Relaxed structures from a DFT study of As on Ge's site at the coherent twin boundary on (111) in Ge (Fd-3m)

They can include metastable forms, forms that only their symmetry keeps from distorting, and reference structures, such as a clean host or a free molecule. Many lattices were held, and may come from another functional. Learned potentials proposed many of the starting structures, and made any amorphous part.

A periodic cell with the fault and a point defect at one site (1 As and 239 Ge atoms, charge +1), relaxed in r2SCAN:
240
Lattice="12.0491 -6.9566 0 0 13.9131 0 0 0 32.8123" pbc="T T T"
Ge 6.02 -3.476 2.442
Ge 10.02 -3.481 2.434
As 0 -0.001 2.449
Ge 4.026 0.018 2.433
Ge 8.033 0 2.443
Ge 2.029 3.476 2.434
Ge 6.03 3.481 2.442
Ge 10.053 3.461 2.433
Ge 0 6.95 2.442
Ge 4.017 6.956 2.443
Ge 8.024 6.975 2.433
Ge 1.997 10.417 2.433
Ge 8.024 -4.632 3.277
Ge 2.047 -1.181 3.284
Ge 6.023 -1.16 3.273
Ge 10.044 -1.162 3.274
Ge 4.028 2.325 3.277
Ge 8.035 2.322 3.274
Ge 0.001 2.362 3.285
Ge 2.007 5.795 3.273
Ge 6.029 5.796 3.274
Ge 10.005 5.776 3.285
Ge 0.001 9.264 3.278
Ge 4.017 9.278 3.274
Ge 8.027 -4.636 5.73
Ge 1.997 -1.154 5.744
Ge 6.025 -1.158 5.727
Ge 10.038 -1.162 5.727
Ge 0 2.305 5.744
Ge 4.022 2.321 5.73
Ge 8.035 2.316 5.727
Ge 2.011 5.795 5.727
Ge 6.024 5.799 5.727
Ge 10.052 5.802 5.745
Ge 0 9.268 5.731
Ge 4.014 9.272 5.727
Ge 4.019 -2.32 6.543
Ge 0.001 4.639 6.543
Ge 8.032 4.636 6.543
Ge 10.033 -5.792 6.558
Ge 8.032 -2.318 6.552
Ge 2.019 1.164 6.558
Ge 6.028 1.159 6.552
Ge 10.042 1.157 6.553
Ge 4.019 4.638 6.552
Ge 2.009 8.113 6.552
Ge 6.024 8.116 6.552
Ge 0.001 11.583 6.56
Ge 10.041 -5.798 9.037
Ge 4.014 -2.318 9.026
Ge 8.033 -2.32 9.03
Ge 2.009 1.159 9.037
Ge 6.026 1.159 9.03
Ge 10.042 1.158 9.031
Ge 0.001 4.633 9.026
Ge 4.017 4.637 9.03
Ge 8.036 4.639 9.026
Ge 2.009 8.115 9.031
Ge 6.025 8.115 9.031
Ge 0.001 11.593 9.038
Ge 6.024 -1.161 9.848
Ge 10.042 -1.162 9.849
Ge 8.033 2.319 9.848
Ge 2.007 5.795 9.848
Ge 6.025 5.796 9.848
Ge 4.016 9.275 9.849
Ge 2.009 -1.161 9.853
Ge 0 2.318 9.853
Ge 4.018 2.319 9.852
Ge 10.04 5.796 9.853
Ge 0 9.272 9.853
Ge 8.031 9.275 9.852
Ge 8.034 -4.638 12.308
Ge 2.01 -1.16 12.309
Ge 6.025 -1.16 12.305
Ge 10.043 -1.16 12.305
Ge 0.001 2.319 12.309
Ge 4.017 2.319 12.307
Ge 8.034 2.32 12.305
Ge 2.008 5.796 12.305
Ge 6.026 5.797 12.305
Ge 10.041 5.797 12.309
Ge 0.001 9.275 12.308
Ge 4.017 9.277 12.305
Ge 6.025 -3.479 13.123
Ge 10.041 -3.479 13.123
Ge 0 -0.001 13.123
Ge 4.017 0 13.123
Ge 8.033 -0.001 13.12
Ge 2.009 3.478 13.123
Ge 6.025 3.478 13.122
Ge 10.041 3.477 13.124
Ge 0 6.956 13.123
Ge 4.016 6.956 13.12
Ge 8.032 6.956 13.124
Ge 2.009 10.434 13.124
Ge 6.025 -3.478 15.581
Ge 10.041 -3.478 15.582
Ge 0 0 15.581
Ge 4.017 0 15.581
Ge 8.033 0 15.579
Ge 2.009 3.479 15.581
Ge 6.025 3.479 15.581
Ge 10.041 3.478 15.582
Ge 0.001 6.957 15.581
Ge 4.017 6.957 15.579
Ge 8.033 6.957 15.582
Ge 2.009 10.435 15.582
Ge 10.041 -5.797 16.397
Ge 4.016 -2.319 16.398
Ge 8.033 -2.319 16.398
Ge 2.008 1.159 16.397
Ge 6.025 1.159 16.397
Ge 10.04 1.159 16.398
Ge 0 4.637 16.398
Ge 4.016 4.638 16.397
Ge 8.032 4.637 16.398
Ge 2.008 8.116 16.398
Ge 6.024 8.116 16.398
Ge 0 11.594 16.397
Ge 10.041 -5.796 18.856
Ge 4.017 -2.318 18.856
Ge 8.033 -2.317 18.856
Ge 2.009 1.161 18.855
Ge 6.025 1.16 18.856
Ge 10.041 1.16 18.856
Ge 0.001 4.639 18.856
Ge 4.017 4.639 18.856
Ge 8.033 4.639 18.856
Ge 2.009 8.117 18.856
Ge 6.025 8.117 18.856
Ge 0 11.595 18.855
Ge 8.032 -4.637 19.671
Ge 2.008 -1.159 19.671
Ge 6.024 -1.159 19.672
Ge 10.041 -1.159 19.672
Ge 0 2.319 19.671
Ge 4.016 2.319 19.671
Ge 8.032 2.319 19.672
Ge 2.008 5.797 19.672
Ge 6.024 5.797 19.673
Ge 10.041 5.798 19.671
Ge 0 9.276 19.671
Ge 4.016 9.276 19.672
Ge 8.033 -4.636 22.127
Ge 2.009 -1.157 22.126
Ge 6.026 -1.158 22.128
Ge 10.042 -1.157 22.128
Ge 0.001 2.321 22.126
Ge 4.017 2.321 22.127
Ge 8.034 2.321 22.128
Ge 2.009 5.799 22.128
Ge 6.026 5.799 22.128
Ge 10.041 5.799 22.127
Ge 0.001 9.277 22.127
Ge 4.017 9.278 22.128
Ge 6.025 -3.477 22.949
Ge 10.041 -3.477 22.947
Ge 0 0.002 22.945
Ge 4.016 0.002 22.947
Ge 8.033 0.001 22.947
Ge 2.008 3.479 22.947
Ge 6.024 3.479 22.949
Ge 10.041 3.48 22.947
Ge 0 6.959 22.949
Ge 4.016 6.958 22.947
Ge 8.033 6.958 22.947
Ge 2.008 10.437 22.947
Ge 6.026 -3.478 25.428
Ge 10.041 -3.477 25.426
Ge 0 0.002 25.423
Ge 4.016 0.001 25.425
Ge 8.033 0.001 25.425
Ge 2.008 3.48 25.425
Ge 6.023 3.479 25.428
Ge 10.041 3.48 25.426
Ge 0 6.96 25.428
Ge 4.016 6.958 25.425
Ge 8.032 6.958 25.426
Ge 2.008 10.437 25.425
Ge 8.036 -4.637 26.249
Ge 2.008 -1.157 26.244
Ge 6.026 -1.157 26.245
Ge 10.042 -1.157 26.245
Ge 0.001 2.32 26.244
Ge 4.015 2.319 26.249
Ge 8.034 2.32 26.245
Ge 2.009 5.799 26.245
Ge 6.025 5.799 26.245
Ge 10.042 5.8 26.244
Ge 0.001 9.28 26.249
Ge 4.017 9.277 26.245
Ge 8.034 -4.638 28.706
Ge 2.01 -1.16 28.7
Ge 6.025 -1.159 28.7
Ge 10.04 -1.158 28.699
Ge 0 2.322 28.7
Ge 4.015 2.319 28.706
Ge 8.032 2.318 28.7
Ge 2.008 5.798 28.7
Ge 6.023 5.797 28.7
Ge 10.038 5.796 28.7
Ge 0 9.277 28.706
Ge 4.016 9.275 28.699
Ge 10.048 -5.8 29.519
Ge 4.019 -2.319 29.515
Ge 8.034 -2.317 29.517
Ge 2.003 1.157 29.519
Ge 6.026 1.159 29.517
Ge 10.04 1.16 29.517
Ge 0 4.641 29.515
Ge 4.016 4.639 29.518
Ge 8.031 4.637 29.515
Ge 2.01 8.117 29.517
Ge 6.024 8.116 29.517
Ge 0.001 11.603 29.519
Ge 10.022 -5.786 31.984
Ge 4.021 -2.321 31.972
Ge 8.028 -2.316 31.974
Ge 2.028 1.171 31.984
Ge 6.03 1.162 31.974
Ge 10.041 1.154 31.974
Ge 0 4.642 31.972
Ge 4.021 4.641 31.975
Ge 8.029 4.635 31.972
Ge 2.009 8.11 31.974
Ge 6.02 8.118 31.974
Ge 0 11.572 31.984
Ge 6.026 -3.479 32.798
Ge 10.041 -3.467 32.792
Ge 0.001 0.001 32.756
Ge 4.027 -0.005 32.792
Ge 8.034 0 32.798
Ge 2.009 3.489 32.792
Ge 6.025 3.478 32.798
Ge 10.033 3.473 32.791
Ge 0.001 6.958 32.798
Ge 4.017 6.957 32.798
Ge 8.024 6.952 32.791
Ge 2.018 10.429 32.792

A periodic cell with the fault and a point defect at one site (1 As and 239 Ge atoms, charge +1), relaxed in r2SCAN:
240
Lattice="12.0491 -6.9566 0 0 13.9131 0 0 0 32.8123" pbc="T T T"
Ge 10.052 -3.461 0.005
Ge 4.025 -0.018 0.005
Ge 1.997 3.495 0.005
Ge 10.021 3.48 0.005
Ge 8.024 6.939 0.004
Ge 2.028 10.437 0.005
Ge 6.024 -3.478 2.453
Ge 10.033 -3.472 2.459
Ge 0 0 2.496
Ge 4.027 0.004 2.459
Ge 8.033 0 2.452
Ge 2.018 3.484 2.459
Ge 6.026 3.479 2.453
Ge 10.041 3.468 2.459
Ge 0 6.956 2.453
Ge 4.017 6.956 2.452
Ge 8.023 6.961 2.459
Ge 2.009 10.424 2.459
Ge 8.03 -4.635 3.277
Ge 2.028 -1.17 3.267
Ge 6.031 -1.161 3.276
Ge 10.042 -1.153 3.275
Ge 0.001 2.341 3.267
Ge 4.022 2.321 3.277
Ge 8.029 2.316 3.276
Ge 2.009 5.803 3.275
Ge 6.021 5.795 3.275
Ge 10.023 5.787 3.267
Ge 0.001 9.271 3.278
Ge 4.022 9.273 3.275
Ge 8.031 -4.637 5.731
Ge 2.003 -1.157 5.728
Ge 6.026 -1.159 5.73
Ge 10.04 -1.16 5.73
Ge 0.001 2.312 5.728
Ge 4.019 2.319 5.732
Ge 8.034 2.318 5.73
Ge 2.01 5.797 5.73
Ge 6.024 5.798 5.73
Ge 10.047 5.8 5.729
Ge 0.001 9.273 5.732
Ge 4.016 9.274 5.73
Ge 4.017 -2.318 6.545
Ge 0.001 4.637 6.545
Ge 8.035 4.639 6.545
Ge 10.04 -5.796 6.551
Ge 8.034 -2.318 6.552
Ge 2.012 1.161 6.551
Ge 6.027 1.16 6.552
Ge 10.042 1.159 6.552
Ge 4.018 4.638 6.551
Ge 2.01 8.115 6.552
Ge 6.025 8.116 6.552
Ge 0.001 11.592 6.551
Ge 10.043 -5.797 9.03
Ge 4.016 -2.318 9.026
Ge 8.034 -2.319 9.03
Ge 2.009 1.159 9.03
Ge 6.026 1.16 9.03
Ge 10.043 1.16 9.03
Ge 0.002 4.636 9.026
Ge 4.018 4.638 9.03
Ge 8.036 4.639 9.026
Ge 2.01 8.116 9.03
Ge 6.026 8.116 9.03
Ge 0.002 11.595 9.03
Ge 8.033 -4.638 9.849
Ge 2.009 -1.16 9.85
Ge 6.024 -1.16 9.848
Ge 10.042 -1.16 9.848
Ge 0.001 2.318 9.849
Ge 4.017 2.318 9.849
Ge 8.034 2.319 9.848
Ge 2.008 5.796 9.848
Ge 6.026 5.796 9.848
Ge 10.042 5.797 9.849
Ge 0.001 9.275 9.849
Ge 4.017 9.276 9.848
Ge 8.035 -4.638 12.305
Ge 2.01 -1.159 12.306
Ge 6.025 -1.159 12.304
Ge 10.043 -1.16 12.304
Ge 0.002 2.319 12.305
Ge 4.017 2.319 12.305
Ge 8.034 2.32 12.304
Ge 2.009 5.797 12.304
Ge 6.027 5.797 12.304
Ge 10.042 5.797 12.305
Ge 0.002 9.276 12.305
Ge 4.018 9.276 12.304
Ge 6.026 -3.479 13.12
Ge 10.042 -3.478 13.121
Ge 0.001 0 13.121
Ge 4.017 0 13.121
Ge 8.034 0 13.119
Ge 2.009 3.478 13.121
Ge 6.025 3.478 13.12
Ge 10.042 3.478 13.121
Ge 0.001 6.957 13.12
Ge 4.017 6.956 13.119
Ge 8.033 6.956 13.121
Ge 2.009 10.435 13.121
Ge 6.025 -3.478 15.578
Ge 10.042 -3.478 15.579
Ge 0.001 0 15.579
Ge 4.017 0 15.579
Ge 8.033 0 15.578
Ge 2.009 3.478 15.579
Ge 6.025 3.478 15.578
Ge 10.042 3.479 15.579
Ge 0.001 6.957 15.578
Ge 4.017 6.957 15.578
Ge 8.033 6.957 15.579
Ge 2.009 10.435 15.579
Ge 10.041 -5.797 16.395
Ge 4.017 -2.319 16.395
Ge 8.033 -2.319 16.395
Ge 2.008 1.159 16.395
Ge 6.025 1.159 16.395
Ge 10.041 1.159 16.395
Ge 0 4.638 16.395
Ge 4.016 4.638 16.395
Ge 8.033 4.637 16.395
Ge 2.008 8.116 16.395
Ge 6.024 8.116 16.395
Ge 0 11.594 16.395
Ge 10.041 -5.797 18.853
Ge 4.016 -2.319 18.853
Ge 8.033 -2.318 18.853
Ge 2.008 1.16 18.854
Ge 6.025 1.159 18.854
Ge 10.04 1.16 18.854
Ge 0 4.638 18.853
Ge 4.016 4.638 18.854
Ge 8.032 4.638 18.853
Ge 2.009 8.116 18.854
Ge 6.024 8.116 18.853
Ge 0 11.594 18.854
Ge 8.032 -4.638 19.669
Ge 2.008 -1.16 19.669
Ge 6.024 -1.16 19.67
Ge 10.041 -1.16 19.67
Ge -0.001 2.319 19.669
Ge 4.016 2.319 19.669
Ge 8.032 2.319 19.67
Ge 2.007 5.797 19.67
Ge 6.024 5.796 19.67
Ge 10.04 5.797 19.669
Ge -0.001 9.275 19.669
Ge 4.016 9.275 19.67
Ge 8.033 -4.637 22.124
Ge 2.009 -1.159 22.125
Ge 6.025 -1.16 22.126
Ge 10.041 -1.158 22.126
Ge 0 2.32 22.125
Ge 4.016 2.319 22.124
Ge 8.032 2.319 22.126
Ge 2.008 5.798 22.126
Ge 6.024 5.797 22.126
Ge 10.04 5.797 22.125
Ge 0 9.276 22.124
Ge 4.017 9.276 22.126
Ge 6.025 -3.479 22.947
Ge 10.04 -3.478 22.944
Ge -0.001 0 22.942
Ge 4.016 0 22.944
Ge 8.032 0 22.945
Ge 2.008 3.478 22.944
Ge 6.023 3.477 22.947
Ge 10.04 3.478 22.944
Ge -0.001 6.958 22.947
Ge 4.016 6.956 22.945
Ge 8.032 6.957 22.944
Ge 2.007 10.434 22.944
Ge 6.025 -3.479 25.427
Ge 10.039 -3.477 25.423
Ge -0.001 0 25.421
Ge 4.017 0 25.423
Ge 8.032 0 25.423
Ge 2.008 3.48 25.423
Ge 6.022 3.477 25.427
Ge 10.039 3.477 25.423
Ge -0.001 6.959 25.427
Ge 4.015 6.956 25.423
Ge 8.03 6.956 25.423
Ge 2.008 10.433 25.423
Ge 8.036 -4.639 26.248
Ge 2.009 -1.159 26.237
Ge 6.026 -1.159 26.244
Ge 10.04 -1.157 26.244
Ge 0 2.32 26.237
Ge 4.013 2.317 26.248
Ge 8.032 2.318 26.244
Ge 2.008 5.799 26.244
Ge 6.023 5.797 26.244
Ge 10.04 5.797 26.237
Ge 0 9.28 26.248
Ge 4.017 9.275 26.244
Ge 8.03 -4.637 28.708
Ge 2.016 -1.165 28.692
Ge 6.025 -1.16 28.699
Ge 10.039 -1.157 28.699
Ge -0.001 2.329 28.692
Ge 4.017 2.32 28.707
Ge 8.03 2.317 28.699
Ge 12.048 2.317 28.707
Ge 2.007 5.799 28.699
Ge 6.021 5.796 28.699
Ge 10.031 5.792 28.692
Ge 4.017 9.274 28.699
Ge 10.052 -5.803 29.503
Ge 4.021 -2.322 29.517
Ge 8.035 -2.317 29.52
Ge 1.997 1.153 29.502
Ge 6.024 1.156 29.52
Ge 10.038 1.161 29.52
Ge -0.001 4.644 29.517
Ge 4.013 4.64 29.52
Ge 8.027 4.635 29.517
Ge 2.01 8.117 29.52
Ge 6.024 8.113 29.52
Ge 0 11.608 29.502
Ge 10.003 -5.776 31.965
Ge 4.026 -2.324 31.973
Ge 8.033 -2.322 31.976
Ge 2.045 1.18 31.966
Ge 6.021 1.16 31.976
Ge 10.043 1.161 31.976
Ge 0 4.649 31.973
Ge 4.015 4.634 31.977
Ge 8.023 4.632 31.973
Ge 2.006 8.118 31.976
Ge 6.027 8.117 31.976
Ge 0 11.551 31.966
Ge 6.03 -3.481 32.808
As 0 0 32.804
Ge 8.033 0 32.808
Ge 6.02 3.475 32.809
Ge 0 6.963 32.808
Ge 4.017 6.956 32.808
